Relaxed structures from a DFT study of a free-standing (011) film of 8 cation layers cut from polar orthorhombic (Pca21) Hf0.5Zr0.5O2; polar axis c, Hf and Zr in alternate planes, 1×2 cell, with 3 × (OH⁻ added on the positive face and H⁺ added on the negative face) per 75 Å² cell

They can include metastable forms, forms that only their symmetry keeps from distorting, and reference structures, such as a clean host or a free molecule. Many lattices were held, and may come from another functional. Learned potentials proposed many of the starting structures, and made any amorphous part.

A film (6 H, 16 Hf, 67 O and 16 Zr atoms), relaxed in r2SCAN+rVV10:
105
Lattice="5.2481 0 0 0.0364 14.2837 0 0 0 30.9" pbc="T T F"
H 0.796 13.428 7.004
O 0.3 14.095 7.476
H 3.796 5.532 8.34
H 1.776 5.381 8.459
O 4.748 5.399 8.491
O 3.927 1.69 9.146
O 1.975 6.112 9.053
O 4.105 8.76 9.102
O 1.36 8.947 9.226
Hf 0.121 0.25 9.373
O 1.218 2.021 9.484
Hf 0.155 7.247 9.455
Zr 4.944 3.404 9.608
O 3.469 11.326 9.722
O 0.834 12.404 9.685
Zr 0.047 10.508 9.765
O 3.074 3.836 10.268
Hf 2.785 8.836 10.742
O 3.904 14.051 10.765
O 3.928 6.962 10.878
Hf 2.735 1.704 10.989
O 0.519 4.585 11.005
Zr 2.468 12.493 11.017
O 1.29 0.138 11.162
O 1.24 7.355 11.203
Zr 2.401 5.439 11.257
O 4.509 9.703 11.511
O 1.633 10.454 11.464
O 4.656 2.268 11.652
O 2 2.834 12.553
O 3.932 12.189 12.599
Zr 5.056 14.164 12.74
O 3.84 5.235 12.768
Zr 4.997 7.12 12.833
Hf 0.161 3.67 12.943
O 1.306 12.542 12.923
Hf 0.172 10.73 13.049
O 3.132 0.553 13.129
O 1.306 5.602 13.119
O 3.163 8.099 13.058
O 0.622 8.713 13.72
O 0.446 1.228 14.106
Zr 2.403 1.819 14.529
O 3.963 3.455 14.477
O 3.954 10.467 14.5
Hf 2.806 12.377 14.486
Hf 2.766 5.267 14.622
O 1.266 3.773 14.816
Zr 2.452 8.876 14.765
O 1.378 10.815 14.801
O 4.67 13.194 14.789
O 4.521 6.441 14.894
O 1.926 6.91 15.524
O 2.072 13.943 15.486
Hf 0.171 0.077 16.207
O 3.863 1.636 16.155
Zr 5.067 3.464 16.332
O 3.851 8.732 16.389
Zr 5.047 10.598 16.381
O 1.285 1.95 16.504
Hf 0.143 7.158 16.576
O 3.208 11.611 16.575
O 3.239 4.564 16.653
O 1.211 9.04 16.693
O 0.603 5.157 17.234
O 0.595 12.269 17.201
O 3.953 14.065 17.774
Hf 2.77 1.695 17.957
Zr 2.41 12.491 18.129
O 1.331 0.128 18.169
O 3.948 6.948 18.152
Hf 2.754 8.831 18.215
Zr 2.403 5.331 18.312
O 4.579 2.68 18.402
O 1.335 7.235 18.481
O 4.493 10.027 18.476
O 1.909 3.307 18.965
O 1.908 10.52 19.084
Zr 5.069 14.193 19.505
O 3.227 0.92 19.919
O 3.93 5.037 19.863
O 3.857 12.458 19.875
Zr 5.014 6.982 19.989
Hf 0.137 3.457 20.146
O 1.128 12.681 20.146
O 3.268 8.208 20.205
Hf 0.061 10.733 20.18
O 1.251 5.4 20.322
O 0.6 1.361 20.632
O 0.591 8.715 20.786
Hf 2.61 12.324 21.512
Zr 2.424 1.571 21.586
O 3.877 3.089 21.608
Hf 2.755 4.808 21.658
O 3.83 10.66 21.679
Zr 2.386 9.141 21.765
O 1.372 3.339 21.911
O 4.338 6.279 21.965
O 1.295 10.91 21.986
O 2.699 14.049 22.473
H 4.289 6.851 22.742
O 2.567 8.133 23.395
O 2.26 5.536 23.476
H 2.377 7.188 23.627
H 1.497 5.13 23.896

A film (6 H, 16 Hf, 67 O and 16 Zr atoms), relaxed in r2SCAN+rVV10:
105
Lattice="5.2481 0 0 0.0364 14.2837 0 0 0 31.1" pbc="T T F"
H 4.973 7.297 6.979
O 0.179 6.888 7.715
H 1.733 12.549 8.595
H 3.727 12.764 8.597
O 4.69 12.6 8.66
O 1.934 13.225 9.249
O 4.041 1.658 9.344
O 3.943 8.903 9.321
O 1.312 1.833 9.476
Hf 0.096 7.41 9.606
O 1.197 9.21 9.64
Hf 0.109 0.166 9.667
Zr 4.95 10.632 9.692
O 3.434 4.273 9.93
O 0.776 5.323 9.937
Zr 5.238 3.425 9.983
O 3.154 10.971 10.554
Hf 2.741 1.72 11.013
O 3.827 6.988 10.978
Hf 2.718 8.892 11.136
O 3.925 14.089 11.078
O 0.563 11.561 11.206
Zr 2.425 5.394 11.257
O 1.187 0.191 11.413
O 1.316 7.334 11.366
Zr 2.388 12.602 11.487
O 4.461 2.628 11.716
O 1.6 3.358 11.69
O 4.58 9.195 12.095
O 3.942 5.125 12.807
O 1.948 9.756 12.823
Zr 5.03 7.075 12.965
O 3.824 12.324 12.96
O 1.259 5.471 13.144
Zr 4.971 14.269 13.067
O 3.108 0.987 13.2
Hf 0.153 10.737 13.176
Hf 0.125 3.657 13.279
O 1.288 12.681 13.296
O 3.154 7.372 13.743
O 0.563 1.597 13.902
O 0.47 8.154 14.512
O 3.865 3.371 14.669
Hf 2.786 5.331 14.749
O 3.956 10.515 14.692
Hf 2.75 12.369 14.826
Zr 2.405 1.809 14.946
Zr 2.396 8.873 14.885
O 1.347 3.73 14.991
O 1.252 10.844 15.014
O 4.498 13.578 15.037
O 4.706 5.747 15.335
O 1.925 14.066 15.641
O 2.065 6.702 16.012
O 3.84 1.649 16.52
O 3.871 8.714 16.471
Zr 4.992 3.588 16.591
Hf 0.175 7.127 16.61
Zr 5.056 10.565 16.567
Hf 0.107 0.085 16.694
O 1.176 1.963 16.821
O 1.294 9.063 16.812
O 3.216 11.675 16.795
O 3.099 4.352 16.947
O 0.583 12.308 17.346
O 0.535 5.111 17.678
O 3.951 6.91 18.218
O 3.917 14.089 18.191
Hf 2.717 1.756 18.336
Hf 2.786 8.822 18.285
Zr 2.371 12.495 18.418
O 1.283 0.129 18.534
Zr 2.392 5.32 18.515
O 1.334 7.276 18.598
O 4.54 9.949 18.628
O 4.479 2.836 18.713
O 1.891 10.444 19.207
O 1.884 3.367 19.34
Zr 5.078 7.023 19.963
O 3.812 12.278 20.007
Zr 5.007 14.131 20.012
O 3.151 0.921 20.27
O 3.828 5.274 20.323
O 3.308 8.189 20.278
O 1.181 12.576 20.323
Hf 0.044 3.556 20.433
Hf 0.084 10.703 20.373
O 1.114 5.5 20.624
O 0.539 1.514 20.84
O 0.603 8.661 20.952
O 3.755 3.14 21.812
Zr 2.432 9.019 21.818
Hf 2.691 12.345 21.773
Zr 2.256 1.587 21.896
O 3.869 10.505 21.882
Hf 2.656 4.864 22.008
O 1.399 10.811 22.149
O 4.513 13.5 22.077
O 1.272 3.454 22.271
H 0.042 13.588 22.654
O 1.982 14.037 22.684
O 2.525 7.151 22.769
H 2.961 6.891 23.598
O 3.548 5.136 23.791
H 4.139 4.456 24.121

A film (6 H, 16 Hf, 67 O and 16 Zr atoms), relaxed in r2SCAN+rVV10:
105
Lattice="5.2481 0 0 0.0364 14.2837 0 0 0 31.7" pbc="T T F"
H 4.96 7.398 6.978
O 0.065 6.882 7.706
O 4.722 12.672 8.703
H 3.155 4.715 8.788
H 2.722 13.097 8.776
O 3.968 9.032 9.28
O 4.105 1.692 9.363
O 1.374 1.863 9.436
O 2.015 13.311 9.404
Hf 0.115 0.083 9.618
Hf 0.074 7.552 9.564
O 1.206 9.287 9.593
Zr 4.966 10.862 9.566
O 3.464 4.468 9.666
O 0.839 5.347 9.865
Zr 0.12 3.383 9.954
O 3.226 11.016 10.614
O 3.776 7.079 10.91
Hf 2.769 1.668 11.002
Hf 2.715 9.008 11.059
O 3.985 14.133 11.119
O 0.59 11.567 11.194
Zr 2.362 5.529 11.269
O 1.294 7.392 11.332
O 1.179 0.236 11.429
Zr 2.404 12.659 11.481
O 4.35 2.879 11.611
O 1.603 3.418 11.581
O 4.519 9.165 12.244
O 3.964 5.262 12.762
O 1.897 9.73 12.819
Zr 4.999 7.191 12.94
O 3.83 12.369 12.976
O 1.25 5.525 13.093
Zr 5.01 14.28 13.098
O 3.148 1.061 13.164
Hf 0.109 3.71 13.233
Hf 0.139 10.821 13.172
O 1.299 12.709 13.285
O 0.576 1.702 13.765
O 3.191 7.349 13.971
O 3.809 3.449 14.584
O 0.582 7.934 14.592
Hf 2.77 5.359 14.708
O 3.964 10.571 14.707
Zr 2.397 1.844 14.924
O 1.34 3.769 14.935
Zr 2.409 9.037 14.876
Hf 2.761 12.445 14.869
O 1.233 10.89 14.997
O 4.515 13.61 15.05
O 1.887 14.137 15.566
O 4.576 5.579 15.678
O 1.928 6.16 16.317
O 3.924 1.625 16.422
O 3.827 8.74 16.432
Zr 5.015 3.557 16.545
Hf 0.141 7.208 16.632
Zr 5.034 10.649 16.644
O 1.308 9.066 16.733
Hf 0.108 0.094 16.778
O 1.176 1.961 16.761
O 3.227 11.782 16.814
O 0.62 12.362 17.348
O 3.153 3.767 17.433
O 0.525 4.487 18.092
O 3.941 6.905 18.135
Hf 2.738 1.783 18.302
Hf 2.746 8.833 18.308
O 3.868 14.134 18.27
Zr 2.377 5.351 18.427
O 1.23 7.258 18.468
O 1.327 0.179 18.576
O 4.508 9.949 18.571
Zr 2.395 12.563 18.556
O 1.874 10.52 19.111
O 4.521 2.06 19.3
O 1.973 2.802 19.809
O 3.827 5.097 19.988
Zr 5.026 6.933 19.991
O 3.922 12.273 20.079
Zr 4.965 0.07 20.173
O 3.213 8.072 20.21
O 1.299 5.448 20.311
Hf 0.085 10.691 20.381
Hf 0.136 3.519 20.513
O 1.152 12.643 20.454
O 0.604 8.644 20.743
O 3.223 0.184 21.224
O 0.555 1.37 21.433
Hf 2.725 5.219 21.805
Zr 2.313 8.78 21.85
O 3.813 10.341 21.774
Hf 2.704 12.111 21.808
O 3.886 3.435 21.941
Zr 2.449 1.929 22.043
O 4.583 6.351 22.035
O 1.326 10.642 22.088
O 1.373 3.787 22.247
H 0.071 6.489 22.653
O 2.051 6.979 22.667
O 2.961 12.818 23.573
O 2.516 1.31 23.92
H 2.942 13.743 23.877
H 2.039 1.524 24.722
